Relaxed surfaces of Zn2Sn2Sb3P (C2)

Miller indices refer to the conventional cell with roughly a = 13.8 Å, b = 6.2 Å, c = 6.2 Å, beta = 116.2°. A slab's termination, or an adsorbate's site, needn't be the most stable one. Unless it was free, the lattice is the bulk crystal's, which may come from another functional.

A (100) slab (6 P, 18 Sb, 12 Sn and 12 Zn atoms), relaxed in r2SCAN+rVV10:
48
Lattice="6.0716 0 0 0 12.0898 0 0 0 32.4668" pbc="T T F"
Sb 3.876 2.586 6.843
Sb 1.945 0.427 6.855
Sn 5.89 1.444 8.493
Zn 3.309 4.168 8.828
Sn 5.018 8.134 8.76
Zn 2.734 11.075 8.845
Sb 1.477 8.99 9.912
P 4.379 5.951 9.958
P 4.489 12.034 10.065
Sb 1.428 3.021 10.183
Zn 3.129 1.343 11.411
Zn 3.028 7.352 11.35
Sn 5.829 4.697 11.641
Sn 5.944 10.642 11.6
Sb 1.502 0.213 13.139
Sb 4.428 8.827 13.091
Sb 4.435 2.822 13.161
Sb 1.449 6.304 13.161
Sn 2.861 10.473 14.746
Zn 0.049 1.65 14.784
Sn 2.817 4.446 14.753
Zn 0 7.735 14.809
Sb 4.647 0 16.233
P 1.306 3.013 16.237
Sb 4.616 6.045 16.233
P 1.306 9.077 16.23
Sn 2.861 1.617 17.72
Zn 0 4.355 17.658
Sn 2.817 7.644 17.714
Zn 0.049 10.439 17.683
Sb 1.449 5.786 19.306
Sb 4.435 9.268 19.306
Sb 1.502 11.877 19.328
Sb 4.428 3.263 19.375
Sn 5.829 7.393 20.826
Sn 5.944 1.448 20.867
Zn 3.028 4.738 21.117
Zn 3.129 10.747 21.056
Sb 1.428 9.069 22.283
P 4.489 0.055 22.402
P 4.379 6.139 22.509
Sb 1.477 3.1 22.554
Zn 2.734 1.015 23.622
Zn 3.309 7.922 23.639
Sn 5.018 3.956 23.707
Sn 5.89 10.646 23.974
Sb 3.876 9.504 25.623
Sb 1.945 11.663 25.612

A (001) slab (3 P, 9 Sb, 6 Sn and 6 Zn atoms), relaxed in r2SCAN+rVV10 with the first 11 atoms held:
24
Lattice="6.0716 0 0 -3.0358 6.7581 0 0 0 29.6642" pbc="T T F"
Sb 1.375 5.478 11.367
Zn -0.007 0.7 11.688
Sb 4.551 2.68 12.558
Zn -0.007 4.66 13.429
Sb -1.661 6.641 13.75
Sn 2.797 2.072 14.642
P 1.313 4.02 15.267
Sn 2.797 5.968 15.893
Sb 4.411 1.4 16.785
Zn -0.007 3.38 17.106
Sb -1.521 5.36 17.977
Sb 1.898 6.205 7.089
Sb 4.104 4.155 8.014
Zn -0.356 1.628 8.265
Sn -0.166 6.104 9.099
P 1.362 1.364 9.828
Sn 2.856 3.34 10.408
Zn 2.938 0.682 18.851
Sb 1.176 2.559 19.325
Sn 2.817 4.685 20.114
P 4.403 0.018 20.583
Sn -0.083 1.747 21.824
Zn -0.166 5.609 21.761
Sb 4.147 3.97 22.509

A (10-1) slab (4 P, 12 Sb, 8 Sn and 8 Zn atoms), relaxed in r2SCAN+rVV10 with the first 12 atoms held:
32
Lattice="6.0716 0 0 0 12.1153 0 0 0 26.2975" pbc="T T F"
Sb 4.411 3.01 11.569
Sb 1.515 6.045 11.754
P 1.313 12.102 11.754
Sb 4.411 9.08 11.94
Zn 6.064 10.708 13.113
Sn 2.797 1.45 13.185
Sn 5.833 4.569 13.347
Zn 3.028 7.426 13.419
Sb 1.375 9.054 14.591
P 4.349 6.032 14.777
Sb 4.551 12.089 14.777
Sb 1.375 3.009 14.962
Sn 5.537 4.522 6.869
Sn 3.631 2.391 7.775
Zn 2.933 7.508 8.287
Sb 1.158 9.297 8.284
Sb 4.661 12.034 8.559
Sb 1.162 3.112 8.764
P 4.425 5.927 8.812
Zn 2.917 4.61 10.099
Sn 5.901 7.571 10.115
Sn 2.794 10.686 10.218
Zn 0.001 1.296 10.336
Zn 3.203 4.563 16.222
Sn 5.933 7.343 16.271
Sn 2.91 10.476 16.437
Zn 0.166 0.947 16.593
Sb 5.387 3.37 17.253
Sb 1.203 5.383 17.871
P 1.654 12.013 17.995
Sb 4.29 8.695 18.166
Zn 0.06 10.447 18.178

A (001) slab (6 P, 18 Sb, 12 Sn and 12 Zn atoms), relaxed in r2SCAN+rVV10 with the first 26 atoms held:
48
Lattice="7.4087 0 0 -2.4328 11.0769 0 0 0 30.5349" pbc="T T F"
Sb 6.921 2.04 11.367
Sb 2 7.578 11.367
Zn 3.13 5.258 11.688
Zn -1.791 10.797 11.688
Sb 3.068 0.289 12.558
Sb 5.556 5.827 12.558
Zn -0.667 3.636 13.429
Zn 1.821 9.174 13.429
Sb 1.817 4.332 13.75
Sb 4.305 9.871 13.75
Sn 3.232 2.138 14.642
Sn 5.72 7.676 14.642
P 5.617 2.693 15.267
P 0.696 8.232 15.267
Sn 6.786 0.541 15.893
Sn 1.865 6.08 15.893
Sb 1.957 0.941 16.785
Sb 4.445 6.48 16.785
Zn 5.574 4.16 17.106
Zn 0.654 9.699 17.106
Sb 0.592 4.729 17.977
Sb 3.08 10.268 17.977
Zn 1.778 2.538 18.847
Zn 4.266 8.076 18.847
Sb 4.262 3.234 19.168
Sb -0.659 8.773 19.168
Sb 2.31 6.791 7.021
Sb 4.325 0.092 7.985
Sb -0.097 5.428 8.018
Zn 3.642 5.074 8.335
Zn -0.581 10.832 8.675
Sn 0.929 2.727 8.968
Sn 3.033 8.772 9.064
P -1.891 9.272 9.787
P 3.134 3.631 10.006
Sn -0.556 7.073 10.347
Sn 4.422 1.504 10.411
Sn 5.659 1.022 20.194
Sn 0.543 6.515 20.167
P 2.967 7.137 20.617
P 0.763 1.519 20.776
Sn 3.995 4.964 21.423
Sn -0.463 10.367 21.446
Zn 1.927 3.306 21.779
Zn 3.384 8.835 22.142
Sb 2.061 11.065 22.55
Sb -0.903 5.917 22.612
Sb -1.71 8.583 23.36

A (10-1) slab (8 P, 24 Sb, 16 Sn and 16 Zn atoms), relaxed in r2SCAN+rVV10 with the first 24 atoms held:
64
Lattice="6.0716 0 0 0 24.2306 0 0 0 26.3697" pbc="T T F"
Sb 4.411 3.01 11.569
Sb 4.411 15.125 11.569
Sb 1.515 6.045 11.754
P 1.313 12.102 11.754
Sb 1.515 18.16 11.754
P 1.313 24.218 11.754
Sb 4.411 9.08 11.94
Sb 4.411 21.195 11.94
Zn 6.064 10.708 13.113
Zn 6.064 22.823 13.113
Sn 2.797 1.45 13.185
Sn 2.797 13.565 13.185
Sn 5.833 4.569 13.347
Sn 5.833 16.684 13.347
Zn 3.028 7.426 13.419
Zn 3.028 19.541 13.419
Sb 1.375 9.054 14.591
Sb 1.375 21.169 14.591
P 4.349 6.032 14.777
Sb 4.551 12.089 14.777
P 4.349 18.147 14.777
Sb 4.551 24.204 14.777
Sb 1.375 3.009 14.962
Sb 1.375 15.124 14.962
Sn 5.521 16.623 6.886
Sn 1.081 4.887 7.736
Sn 3.651 14.465 7.806
Zn 2.961 6.995 8.213
Sb 1.389 9.06 8.292
Zn 2.91 19.697 8.268
Sb 1.131 21.487 8.328
Sb 4.089 0.536 8.488
Sb 4.694 11.988 8.575
P 4.775 5.695 8.78
Sb 1.179 15.236 8.787
P 4.395 18.091 8.79
Sb 1.864 2.399 8.874
Zn 2.986 4.608 10.056
Sn 5.896 7.562 10.119
Zn 2.936 16.744 10.097
Sn 5.901 19.696 10.115
Sn 2.798 10.653 10.216
Sn 2.834 22.865 10.22
Zn 5.977 1.273 10.307
Zn 0.006 13.414 10.336
Zn 2.97 4.725 16.222
Zn 3.177 16.697 16.222
Sn 5.89 7.363 16.301
Sn 5.912 19.513 16.292
Sn 2.883 10.503 16.438
Sn 2.902 22.641 16.412
Zn 0.003 1.358 16.478
Zn 0.148 13.093 16.586
Sb 5.367 15.515 17.257
Sb 4.933 3.573 17.627
P 1.77 0.262 17.761
Sb 1.172 17.527 17.873
Sb 1.076 5.447 18.025
P 1.62 12.034 17.996
Sb 4.242 8.729 18.176
Zn 0.025 10.467 18.18
Sb 4.479 21.112 18.21
Zn 6.008 23.209 18.32
Sn 4.152 1.102 18.798

A (20-1) slab (6 P, 18 Sb, 12 Sn and 12 Zn atoms), relaxed in r2SCAN+rVV10 with the first 22 atoms held:
48
Lattice="6.0716 0 0 0 13.5629 0 0 0 30.4789" pbc="T T F"
Sb 1.375 5.352 11.953
Sb 4.411 12.133 11.953
Zn 6.064 3.212 12.54
Zn 3.028 9.994 12.54
P 1.313 1.359 13.134
P 4.349 8.14 13.134
Zn 3.028 6.287 13.728
Zn 6.064 13.068 13.728
Sb 4.411 4.147 14.315
Sb 1.375 10.929 14.315
Sn 2.797 2.031 15.066
Sn 5.833 8.812 15.066
Sb 4.551 0 15.834
Sb 1.515 6.781 15.834
Sn 5.833 4.751 16.601
Sn 2.797 11.532 16.601
Sb 1.375 2.634 17.353
Sb 4.411 9.416 17.353
Zn 6.064 0.495 17.939
Zn 3.028 7.276 17.939
P 4.349 5.423 18.534
P 1.313 12.204 18.534
P 1.595 3.984 7.497
P 3.771 11.576 7.759
Zn 0.031 5.509 7.941
Zn 0.505 2.241 8.556
Zn 3.109 9.552 8.606
Sb 1.732 13.307 8.628
Sb 4.257 7.066 8.755
Sn 5.647 11.657 9.514
Sn 2.823 4.719 9.596
Sb 4.652 2.617 10.346
Sb 1.318 9.569 10.446
Sn 2.757 0.642 11.142
Sn 5.76 7.433 11.144
Zn 3.105 3.523 19.134
Zn 0.134 10.25 19.101
Sb 4.421 1.396 19.831
Sb 1.614 8.23 19.919
Sn 5.899 6.099 20.524
Sn 2.676 12.861 20.565
Sb 1.317 3.735 21.11
Sb 4.74 10.994 21.181
Sn 5.496 1.85 22.44
Zn 2.951 5.154 22.426
Sn 2.874 9.028 22.48
Sb 0.619 12.647 22.596
Sb 4.737 6.832 22.999

A (001) slab (6 P, 18 Sb, 12 Sn and 12 Zn atoms), relaxed in r2SCAN+rVV10:
48
Lattice="6.0716 0 0 0 13.5162 0 0 0 30.5349" pbc="T T F"
Sb 4.938 13.209 7.109
Sb 0.816 11.198 7.839
Sb 4.481 4.104 7.935
Zn 5.822 1.86 8.318
Zn 2.291 7.526 8.785
Sn 2.829 12.896 9.037
Sn 6.054 6.236 9.053
P 1.507 1.444 9.777
P 4.341 8.007 9.815
Sn 3.051 3.408 10.317
Sn 5.767 10.158 10.258
Sb 4.359 12.297 11.319
Sb 1.394 5.405 11.355
Zn 0.09 0.71 11.555
Zn 3.064 7.382 11.726
Sb 1.535 9.457 12.36
Sb 4.657 2.678 12.527
Zn 3.036 11.418 13.385
Zn 0.064 4.632 13.462
Sb 1.346 13.372 13.714
Sb 4.462 6.604 13.781
Sn 5.901 8.857 14.549
Sn 2.809 2.062 14.597
P 4.367 10.778 15.213
P 1.332 4.02 15.322
Sn 5.845 12.737 15.938
Sn 2.865 5.941 15.986
Sb 4.382 1.426 16.821
Sb 1.426 8.194 16.754
Zn 0 3.38 17.15
Zn 3.1 10.167 17.073
Sb 1.621 12.121 18.008
Sb 4.571 5.341 18.175
Zn 0.028 7.416 18.809
Zn 3.126 0.572 18.98
Sb 1.324 2.501 19.216
Sb 4.43 9.393 19.18
Sn 0.016 11.39 20.218
Sn 2.731 4.641 20.277
P 1.305 6.791 20.72
P 4.543 13.355 20.758
Sn 5.865 1.902 21.498
Sn 3.018 8.563 21.482
Zn 5.327 7.272 21.75
Zn 2.787 12.939 22.217
Sb 1.445 10.695 22.6
Sb 3.852 3.6 22.696
Sb 1.903 1.589 23.425

A (10-1) slab (4 P, 12 Sb, 8 Sn and 8 Zn atoms), relaxed in r2SCAN+rVV10:
32
Lattice="6.0716 0 0 0 12.1153 0 0 0 26.2079" pbc="T T F"
Sn 2.191 9.371 7.186
Sb 0.449 7.001 7.83
Zn 0.081 1.248 8.088
Sb 4.408 3.107 8.055
P 1.613 11.769 8.544
Sb 4.652 8.938 8.694
Sn 5.947 4.846 9.841
Sn 2.98 1.424 9.873
Zn 0.019 10.755 9.968
Zn 3.416 7.655 10.559
Sb 1.409 9.031 11.4
Sb 1.409 3.089 11.525
Sb 4.665 0.05 11.644
P 4.401 5.867 11.63
Zn 3.098 4.429 12.981
Sn 5.874 7.426 13.037
Zn 0.062 1.564 13.227
Sn 2.838 10.682 13.171
P 1.365 0.126 14.578
Sb 1.629 5.942 14.564
Sb 4.445 2.903 14.683
Sb 4.445 9.077 14.808
Zn 0.381 10.452 15.649
Zn 3.054 7.353 16.24
Sn 6.016 4.568 16.335
Sn 2.912 1.147 16.367
Sb 1.616 9.169 17.514
P 4.649 6.338 17.664
Zn 3.117 4.744 18.12
Sb 1.373 2.885 18.153
Sb 3.484 11.106 18.378
Sn 5.227 8.736 19.021

A (001) slab (8 P, 24 Sb, 16 Sn and 16 Zn atoms), relaxed in r2SCAN+rVV10 with the first 22 atoms held:
64
Lattice="6.0716 0 0 0 13.5162 0 0 0 35.9532" pbc="T T F"
Sn 2.797 2.072 14.642
Sn 5.833 8.83 14.642
P 1.313 4.02 15.267
P 4.349 10.778 15.267
Sn 2.797 5.968 15.893
Sn 5.833 12.726 15.893
Sb 4.411 1.4 16.785
Sb 1.375 8.158 16.785
Zn 6.064 3.38 17.106
Zn 3.028 10.138 17.106
Sb 4.551 5.36 17.977
Sb 1.515 12.118 17.977
Zn 3.028 0.582 18.847
Zn 6.064 7.34 18.847
Sb 1.375 2.563 19.168
Sb 4.411 9.321 19.168
Sn 2.797 4.752 20.061
Sn 5.833 11.51 20.061
P 1.313 6.7 20.686
P 4.349 13.458 20.686
Sn 5.833 1.89 21.311
Sn 2.797 8.648 21.311
Sb 4.915 13.171 7.134
Sb 4.452 4.087 7.932
Sb 0.805 11.17 7.881
Zn 5.794 1.842 8.315
Zn 2.223 7.58 8.758
Sn 6.005 6.247 9.045
Sn 2.81 12.881 9.069
P 1.478 1.434 9.775
P 4.287 8.027 9.788
Sn 3.014 3.403 10.314
Sn 5.74 10.145 10.296
Sb 1.363 5.417 11.337
Sb 4.338 12.283 11.354
Zn 0.068 0.706 11.561
Zn 3.016 7.41 11.7
Sb 1.473 9.442 12.434
Sb 4.609 2.658 12.525
Zn 0.016 4.616 13.42
Zn 3.015 11.39 13.42
Sb 4.429 6.614 13.728
Sb 1.357 13.382 13.704
Sb 4.393 4.097 22.25
Sb 1.394 10.864 22.225
Zn 6.05 6.088 22.533
Zn 3.052 12.862 22.533
Sb 1.574 1.304 23.429
Sb 4.509 8.036 23.52
Zn 6.052 10.069 24.253
Zn 3.104 3.256 24.392
Sb 1.302 5.195 24.599
Sb 4.399 12.061 24.616
Sn 6.05 0.56 25.64
Sn 2.704 7.334 25.657
P 4.513 2.529 26.178
P 1.251 9.451 26.165
Sn 5.846 4.597 26.884
Sn 2.969 11.231 26.908
Zn 5.259 9.899 27.195
Zn 2.758 2.12 27.638
Sb 1.416 13.391 28.021
Sb 3.841 6.308 28.073
Sb 1.879 4.307 28.819

A (110) slab (3 P, 9 Sb, 6 Sn and 6 Zn atoms), relaxed in r2SCAN+rVV10 with the first 11 atoms held:
24
Lattice="6.1076 0 0 -3.0349 6.8439 0 0 0 29.9872" pbc="T T F"
Sb 0 2.061 11.891
Zn -1.674 3.996 12.618
Sb -0.192 6.108 13.125
Zn 1.674 1.483 13.875
P 3.054 3.324 14.414
Sn 1.62 5.33 15.109
Sb 0.192 0.622 15.87
Sn 4.488 2.677 16.437
Sb 0 4.802 17.369
Zn -1.674 6.737 18.096
Sb 2.843 2.006 18.603
Sb 0.248 3.356 7.134
Zn 4.575 1.757 7.898
Zn -0.934 5.195 8.573
P 3.008 0.524 8.981
Sn 1.512 2.588 9.568
Sb 3.279 4.676 10.311
Sn 1.497 6.751 10.996
Zn 1.554 4.127 19.455
P 2.911 6.025 19.776
Sn 4.764 1.288 20.58
Sn -1.188 5.371 21.197
Sb 0.675 2.969 21.71
Sb 2.663 0.905 22.5

A (001) slab (3 P, 9 Sb, 6 Sn and 6 Zn atoms), relaxed in r2SCAN+rVV10 with the first 11 atoms held:
24
Lattice="6.1259 0 0 -3.063 6.8314 0 0 0 29.8195" pbc="T T F"
Sb 1.393 5.546 11.421
Zn -0.005 0.711 11.736
Sb 4.605 2.713 12.612
Zn -0.005 4.715 13.488
Sb -1.67 6.712 13.802
Sn 2.82 2.104 14.722
P 1.3 4.07 15.348
Sn 2.82 6.036 15.974
Sb 4.456 1.428 16.893
Zn -0.005 3.425 17.208
Sb -1.521 5.427 18.084
Sb 1.828 6.243 7.052
Sb 3.954 4.421 7.95
Zn -0.04 1.209 8.369
Sn -0.179 6.157 9.173
P 1.526 1.389 9.986
Sn 2.953 3.476 10.444
Zn 2.948 0.696 18.951
Sb 1.208 2.596 19.404
Sn 2.83 4.746 20.189
P 4.451 0.017 20.65
Zn -0.159 5.657 21.796
Sn -0.087 1.766 21.897
Sb 4.208 4.019 22.551

A (001) slab (3 P, 9 Sb, 6 Sn and 6 Zn atoms), relaxed in r2SCAN+rVV10 with the first 11 atoms held:
24
Lattice="6.1259 0 0 -3.063 6.8314 0 0 0 29.8195" pbc="T T F"
Sb 1.393 5.546 11.421
Zn -0.005 0.711 11.736
Sb 4.605 2.713 12.612
Zn -0.005 4.715 13.488
Sb -1.67 6.712 13.802
Sn 2.82 2.104 14.722
P 1.3 4.07 15.348
Sn 2.82 6.036 15.974
Sb 4.456 1.428 16.893
Zn -0.005 3.425 17.208
Sb -1.521 5.427 18.084
Sb 1.918 6.272 7.17
Sb 4.117 4.245 8.08
Zn -0.323 1.597 8.356
Sn -0.174 6.177 9.168
P 1.406 1.391 9.902
Sn 2.885 3.396 10.481
Zn 2.967 0.691 18.943
Sb 1.215 2.591 19.407
Sn 2.84 4.744 20.192
P 4.449 0.011 20.662
Zn -0.153 5.653 21.816
Sn -0.097 1.773 21.884
Sb 4.207 4.018 22.566

A (11-2) slab (4 P, 12 Sb, 8 Sn and 8 Zn atoms), relaxed in r2SCAN+rVV10 with the first 13 atoms held:
32
Lattice="7.4867 0 0 0.0017 11.4601 0 0 0 24.7753" pbc="T T F"
Sb 6.808 2.107 10.614
Zn 4.305 1.34 10.673
Zn 5.633 8.491 11.02
Sb 0.594 9.406 11.52
Sn 6.86 4.699 11.677
Sb 1.986 5.482 12.298
Sn 0.767 0.603 12.478
P 3.182 1.413 12.75
Zn 1.8 7.888 13.342
Sb 4.303 8.656 13.283
Zn 3.127 3.58 13.689
Sb 5.574 4.494 14.189
Sn 4.356 11.247 14.346
Sn 5.734 0.09 7.223
P 0.769 11.242 7.416
Sb 2.03 7.085 7.706
Sb 3.505 2.785 8.588
Zn 1.179 1.672 8.713
Zn 7.283 6.541 8.732
Sn 1.897 9.643 9.011
Sb 4.561 10.368 9.554
Sn 3.17 5.345 9.695
P 5.565 6.298 10.171
Sb 7.009 0.626 15.028
Sn 5.622 7.167 15.189
Zn 0.002 3.214 15.375
P 0.549 7.955 15.378
Zn 1.045 10.148 15.922
Sb 2.302 3.666 16.375
Sn 2.165 6.399 16.452
Sb 3.332 10.703 16.994
Sb 4.202 8.018 17.557

A (33-1) slab (6 P, 18 Sb, 12 Sn and 12 Zn atoms), relaxed in r2SCAN+rVV10 with the first 19 atoms held:
48
Lattice="7.4867 0 0 2.4472 16.5702 0 0 0 25.3392" pbc="T T F"
Sn 3.273 7.805 10.649
Zn 1.8 12.057 10.832
Zn 8.109 15.815 10.816
Sb 4.332 1.164 12.025
P 8.164 13.774 12.004
Sb 3.098 5.459 12.222
Sb 1.986 9.79 12.151
Sn 6.86 8.826 12.413
Sn 5.749 13.074 12.495
Zn 1.829 0.757 12.678
Zn 8.138 4.514 12.662
P 0.706 2.473 13.849
Sb 6.808 6.434 13.871
Sb 4.462 15.059 13.996
Sb 5.574 10.728 14.068
Sn 5.777 1.773 14.341
Sn 9.336 14.095 14.259
Zn 4.305 6.026 14.523
Zn 3.127 9.783 14.507
Zn 4.118 1.291 8.215
Sb 1.816 8.126 8.236
Sb 7.337 15.444 8.201
Sn 0.813 2.495 8.373
P 3.281 3.366 8.358
Sb 8.485 10.899 8.551
Sn 4.869 15.05 9.294
Zn 7.312 6.928 9.433
Zn 6.099 10.618 9.409
Sb 4.336 12.433 10.119
Sb 7.156 4.427 10.207
P 5.679 8.455 10.2
Sb 0.605 0.308 10.351
Sn 4.466 3.624 10.579
P 3.165 7.744 15.645
Sb 9.169 11.692 15.749
Sb 4.208 3.642 15.763
Sb 8.264 16.07 16.066
Sn 1.595 2.517 16.234
Sn 8.245 7.059 16.221
Zn 6.67 11.247 16.465
Zn 4.732 14.734 16.601
Zn 6.079 4.091 17.393
Sn 3.811 11.414 17.524
Sb 0.699 0.123 17.57
P 5.662 12.974 17.762
Sb 0.955 4.757 17.945
Sn 4.239 8.522 17.875
Sb 7.043 8.997 17.883

A (021) slab (4 P, 12 Sb, 8 Sn and 8 Zn atoms), relaxed in r2SCAN+rVV10 with the first 12 atoms held:
32
Lattice="7.5021 0 0 -0.0022 11.4204 0 0 0 24.8862" pbc="T T F"
Zn 7.039 1.155 10.623
P 1.781 0.453 10.854
Zn 0.458 5.341 11.479
Sb 2.992 4.671 11.69
Sn 1.777 9.523 11.874
Sb 4.379 8.543 12.401
Sn 3.024 1.989 12.485
Sb 5.647 1.075 12.853
Zn 4.538 6.044 13.296
P 6.782 5.342 13.526
Zn 5.458 10.23 14.152
Sb 0.49 9.559 14.362
Sn 0.236 2.655 7.268
Sb 3.079 2.763 7.323
P 4.497 6.87 8.089
Zn 2.425 7.328 8.742
Sb 5.73 11.27 8.676
Zn 3.365 0.825 9.114
Sn 4.287 4.515 9.185
Sn 5.376 8.692 9.716
Sb 6.929 3.695 9.757
Sb 0.45 7.652 10.258
Sn 6.781 3.042 14.653
Sb 1.94 1.917 15.103
Sn 0.38 6.872 15.152
Sb 2.979 5.96 15.491
Zn 2.48 10.736 15.536
Zn 3.616 3.574 16.24
P 4.561 10.321 16.38
Sn 4.495 7.894 16.677
Sb 5.952 3.572 17.344
Sb 6.657 6.351 17.675

A (100) slab (6 P, 18 Sb, 12 Sn and 12 Zn atoms), relaxed in r2SCAN+rVV10:
48
Lattice="6.1259 0 0 0 12.2152 0 0 0 32.6545" pbc="T T F"
Sb 1.97 0.456 7.039
Sb 3.921 2.603 7.029
Sn 5.947 1.457 8.666
Sn 5.076 8.201 8.939
Zn 3.342 4.198 9
Zn 2.764 11.203 9.012
P 4.416 6.003 10.108
Sb 1.5 9.09 10.053
P 4.536 12.159 10.223
Sb 1.444 3.05 10.341
Zn 3.055 7.432 11.485
Zn 3.162 1.353 11.56
Sn 6.001 10.743 11.735
Sn 5.882 4.736 11.776
Sb 4.471 8.92 13.215
Sb 1.511 0.205 13.263
Sb 4.478 2.857 13.29
Sb 1.458 6.362 13.279
Zn 0.052 1.666 14.895
Sn 2.843 4.495 14.858
Zn 0.003 7.812 14.917
Sn 2.89 10.581 14.853
Sb 4.685 0 16.327
P 1.325 3.045 16.332
Sb 4.653 6.108 16.327
P 1.325 9.17 16.323
Zn 0.003 4.403 17.737
Sn 2.89 1.634 17.802
Sn 2.843 7.72 17.796
Zn 0.052 10.549 17.759
Sb 4.471 3.295 19.44
Sb 1.458 5.853 19.376
Sb 4.478 9.358 19.364
Sb 1.511 12.01 19.391
Sn 6.001 1.472 20.92
Sn 5.882 7.479 20.879
Zn 3.162 10.862 21.094
Zn 3.055 4.783 21.169
Sb 1.444 9.166 22.314
P 4.536 0.056 22.431
P 4.416 6.212 22.546
Sb 1.5 3.126 22.601
Zn 2.764 1.013 23.643
Sn 5.076 4.015 23.716
Zn 3.342 8.017 23.654
Sn 5.947 10.758 23.989
Sb 3.921 9.612 25.626
Sb 1.97 11.759 25.616

A (51-2) slab (5 P, 15 Sb, 10 Sn and 10 Zn atoms), relaxed in r2SCAN+rVV10 with the first 15 atoms held:
40
Lattice="7.5021 0 0 2.5007 13.4595 0 0 0 25.4316" pbc="T T F"
Zn 5.464 10.902 10.764
Sb 6.857 8.698 11.109
Zn 9.545 12.789 11.246
P 3.221 10.756 11.488
Sn 3.223 1.676 11.676
Sb 7.01 12.66 11.936
Sn 6.979 3.842 12.426
Sb 0.621 1.269 12.712
Zn 2.963 5.79 13.032
Sb 4.356 3.586 13.377
Zn 7.043 7.678 13.514
P 8.222 5.645 13.756
Sn 3.223 10.024 13.943
Sb 4.509 7.549 14.204
Sn 6.978 12.19 14.694
Sn 1.953 0.788 7.394
Sb 3.208 9.73 7.459
Sn 8.374 11.299 8.047
Sb 5.298 11.518 8.195
Sb 6.968 0.373 8.817
Sn 5.723 7.06 9.01
Zn 5.409 2.45 9.052
P 3.114 2.327 9.212
Zn 2.026 4.385 9.459
Sb 6.931 4.484 9.644
Sn 2.027 8.966 10.117
Sb 3.304 6.429 10.455
Sb 8.136 9.585 15.027
Sb 1.699 2.122 15.455
Zn 4.493 2.26 15.657
Sb 4.313 11.879 15.69
Zn 7.45 0.349 16.01
Sn 8.047 4.653 16.078
P 5.261 0.239 16.484
Sn 4.371 6.737 16.921
Sb 5.508 4.176 17.218
Zn 4.998 9.992 17.239
Zn 7.68 8.189 17.264
Sb 1.803 6.275 18.02
P 5.676 8.282 18.455

A (221) slab (5 P, 15 Sb, 10 Sn and 10 Zn atoms), relaxed in r2SCAN+rVV10 with the first 14 atoms held:
40
Lattice="7.4867 0 0 2.4455 13.4446 0 0 0 25.228" pbc="T T F"
Sn 1.681 3.883 10.681
Sb 9.311 12.856 11.16
Sn 5.58 1.93 11.263
Sb 5.602 11.015 11.69
P 1.741 8.811 12.118
Zn 4.272 13.241 12.129
Zn 8.105 10.863 12.445
Sb 5.443 6.508 12.685
Sn 4.157 8.982 12.956
Sb 1.855 4.51 13.435
Sn 8.056 7.029 13.538
Sb 5.633 2.669 13.965
P 1.772 0.465 14.393
Zn 4.302 4.895 14.404
Sb 0.458 0.429 6.7
P 6.633 11.739 7.561
Sb 2.769 9.579 7.995
Zn 5.126 13.443 8.051
Zn 7.236 2.266 8.241
Sn 9.016 12.083 8.441
Sb 2.794 5.695 8.92
Sn 5.353 10.107 9.035
Sb 6.715 7.669 9.601
P 6.706 3.733 9.913
Zn 5.173 5.602 9.915
Zn 1.859 7.98 9.916
Sb 2.963 1.383 10.339
Zn 0.707 2.489 14.597
Sb 8.142 11.711 14.974
Sn 4.181 0.619 15.219
Sb 4.137 9.781 15.701
Zn 6.704 9.817 15.946
Sb 7.899 7.56 16.331
Sn 3.113 12.466 16.335
Zn 2.996 7.586 16.494
P 4.092 5.57 16.623
Sb 7.284 3.192 17.004
Sb 4.896 1.644 17.844
Sn 2.829 3.692 17.872
Sn 6.332 5.726 17.96

A (001) slab (6 P, 18 Sb, 12 Sn and 12 Zn atoms), relaxed in r2SCAN+rVV10 with the first 26 atoms held:
48
Lattice="7.4867 0 0 -2.4741 11.1796 0 0 0 30.6954" pbc="T T F"
Sb 6.997 2.049 11.421
Sb 2.017 7.639 11.421
Zn 3.157 5.303 11.736
Zn -1.823 10.893 11.736
Sb 3.098 0.278 12.612
Sb 5.605 5.868 12.612
Zn -0.676 3.665 13.488
Zn 1.831 9.255 13.488
Sb 1.827 4.367 13.802
Sb 4.333 9.957 13.802
Sn 3.273 2.156 14.722
Sn -1.708 7.746 14.722
P 5.688 2.738 15.348
P 0.708 8.328 15.348
Sn 6.86 0.548 15.974
Sn 1.88 6.137 15.974
Sb 1.986 0.939 16.893
Sb 4.493 6.529 16.893
Zn 5.633 4.193 17.208
Zn 0.653 9.783 17.208
Sb 0.594 4.758 18.084
Sb 3.1 10.348 18.084
Zn 1.8 2.555 18.959
Zn 4.307 8.145 18.959
Sb 4.303 3.257 19.274
Sb -0.677 8.847 19.274
Sb 2.365 6.878 7.076
Sb 4.422 0.056 8.068
Sb -0.065 5.561 8.069
Zn 3.542 5.106 8.441
Zn -0.364 10.432 8.762
Sn 0.892 2.82 8.969
Sn 3.094 8.819 9.126
P -1.919 9.267 9.929
P 3.119 3.634 10.091
Sn -0.545 7.086 10.433
Sn 4.465 1.529 10.493
Sn 5.719 1.03 20.284
Sn 0.532 6.576 20.258
P 2.967 7.187 20.705
P 0.766 1.523 20.874
Sn 4.016 5.018 21.512
Sn -0.485 10.471 21.536
Zn 1.961 3.318 21.839
Zn 3.388 8.911 22.2
Sb 2.064 11.139 22.624
Sb -0.959 6.013 22.701
Sb -1.776 8.681 23.42

A (20-1) slab (3 P, 9 Sb, 6 Sn and 6 Zn atoms), relaxed in r2SCAN+rVV10 with the first 11 atoms held:
24
Lattice="6.1259 0 0 -3.063 6.8483 0 0 0 30.0761" pbc="T T F"
Sb 1.393 5.395 12.019
Zn -0.005 3.245 12.598
P 1.3 1.37 13.201
Zn 3.058 6.344 13.804
Sb -1.67 4.193 14.383
Sn 2.82 2.052 15.148
Sb 4.605 0 15.93
Sn -0.243 4.796 16.712
Sb 1.393 2.655 17.478
Zn -0.005 0.504 18.057
P -1.763 5.478 18.659
P 1.633 4.012 7.511
Zn 0.087 5.542 7.933
Zn 0.247 2.541 8.617
Sb 1.29 0.115 8.856
Sn 2.779 4.751 9.674
Sb 4.576 2.724 10.47
Sn 2.779 0.658 11.247
Zn 3.141 3.562 19.233
Sb 4.505 1.442 19.962
Sn -0.297 6.105 20.673
Sb 1.712 4.188 21.348
Sn -0.31 1.952 22.503
Sb -2.426 5.927 22.651
